Relaxed surfaces of CaSnO3 (Pnma)

Miller indices refer to the conventional cell with roughly a = 5.7 Å, b = 7.9 Å, c = 5.5 Å. A slab's termination, or an adsorbate's site, needn't be the most stable one. Unless it was free, the lattice is the bulk crystal's, which may come from another functional.

A (001) slab with OH added as an adsorbate (8 Ca, 1 H, 25 O and 8 Sn atoms, net moment 1 μB), relaxed in r2SCAN with the first 27 atoms held:
42
Lattice="5.6839 0 0 0 7.8945 0 0 0 25.4712" pbc="T T F"
O 4.702 0.078 6.461
O 4.702 3.87 6.461
O 2.533 5.921 6.69
Ca 0.136 5.921 6.946
Ca 0.105 1.974 7.196
Sn 3.004 4.029 7.412
Sn 3.004 7.813 7.412
O 2.503 1.974 7.499
O 1.179 4.298 8.385
O 1.179 7.544 8.385
O 3.88 4.302 9.201
O 3.88 7.54 9.201
O 5.416 1.974 9.481
Sn 0.008 0.011 10.076
Sn 0.008 3.937 10.076
Ca 2.519 5.921 10.116
Ca 3.108 1.974 10.155
O 0.229 5.921 10.625
O 1.688 0.442 11.189
O 1.688 3.506 11.189
O 4.53 0.442 11.782
O 4.53 3.506 11.782
O 3.071 5.921 12.346
Ca 0.266 1.974 12.816
Sn 2.85 0.011 12.895
Sn 2.85 3.937 12.895
Ca 5.36 5.921 12.855
O 2.62 1.974 13.504
O 0.999 4.283 13.694
O 1.05 7.536 13.814
O 4.052 7.549 14.574
O 3.899 4.321 14.666
O 5.515 2.052 15.289
Sn 0.226 3.994 15.475
Sn 0.168 7.815 15.639
Ca 3.153 1.73 15.81
Ca 3.164 6.154 16.226
O 5.57 5.757 16.271
O 2.146 3.865 16.361
O 1.842 0.083 16.592
O 4.494 0.221 17.19
H 5.009 0.253 18.002

A (001) slab (8 Ca, 24 O and 8 Sn atoms), relaxed in HSE06+D4 with the first 27 atoms held:
40
Lattice="5.6839 0 0 0 7.8945 0 0 0 25.4712" pbc="T T F"
O 4.702 0.078 6.461
O 4.702 3.87 6.461
O 2.533 5.921 6.69
Ca 0.136 5.921 6.946
Ca 0.105 1.974 7.196
Sn 3.004 4.029 7.412
Sn 3.004 7.813 7.412
O 2.503 1.974 7.499
O 1.179 4.298 8.385
O 1.179 7.544 8.385
O 3.88 4.302 9.201
O 3.88 7.54 9.201
O 5.416 1.974 9.481
Sn 0.008 0.011 10.076
Sn 0.008 3.937 10.076
Ca 2.519 5.921 10.116
Ca 3.108 1.974 10.155
O 0.229 5.921 10.625
O 1.688 0.442 11.189
O 1.688 3.506 11.189
O 4.53 0.442 11.782
O 4.53 3.506 11.782
O 3.071 5.921 12.346
Ca 0.266 1.974 12.816
Sn 2.85 0.011 12.895
Sn 2.85 3.937 12.895
Ca 5.36 5.921 12.855
O 2.569 1.974 13.482
O 1.04 4.307 13.754
O 1.04 7.535 13.754
O 4.021 4.289 14.572
O 4.021 7.552 14.572
O 5.351 1.974 15.45
Sn 0.164 4.028 15.527
Sn 0.164 7.814 15.527
Ca 2.943 1.974 15.758
Ca 2.982 5.921 15.994
O 5.378 5.921 16.226
O 1.853 0.077 16.479
O 1.853 3.87 16.479

A (001) slab with OH added as an adsorbate (8 Ca, 1 H, 25 O and 8 Sn atoms, net moment 1 μB), relaxed in HSE06+D4 with the first 27 atoms held:
42
Lattice="5.6839 0 0 0 7.8945 0 0 0 25.4712" pbc="T T F"
O 4.702 0.078 6.461
O 4.702 3.87 6.461
O 2.533 5.921 6.69
Ca 0.136 5.921 6.946
Ca 0.105 1.974 7.196
Sn 3.004 4.029 7.412
Sn 3.004 7.813 7.412
O 2.503 1.974 7.499
O 1.179 4.298 8.385
O 1.179 7.544 8.385
O 3.88 4.302 9.201
O 3.88 7.54 9.201
O 5.416 1.974 9.481
Sn 0.008 0.011 10.076
Sn 0.008 3.937 10.076
Ca 2.519 5.921 10.116
Ca 3.108 1.974 10.155
O 0.229 5.921 10.625
O 1.688 0.442 11.189
O 1.688 3.506 11.189
O 4.53 0.442 11.782
O 4.53 3.506 11.782
O 3.071 5.921 12.346
Ca 0.266 1.974 12.816
Sn 2.85 0.011 12.895
Sn 2.85 3.937 12.895
Ca 5.36 5.921 12.855
O 2.611 1.973 13.495
O 1.021 4.299 13.71
O 1.048 7.537 13.807
O 3.899 4.331 14.632
O 4.042 7.559 14.559
O 5.492 2.059 15.27
Sn 0.133 4.007 15.422
Sn 0.152 7.816 15.615
Ca 3.131 1.714 15.778
O 5.542 5.763 16.241
Ca 3.147 6.164 16.17
O 2.056 3.848 16.39
O 1.825 0.078 16.555
O 4.483 0.232 17.155
H 4.98 0.253 17.973
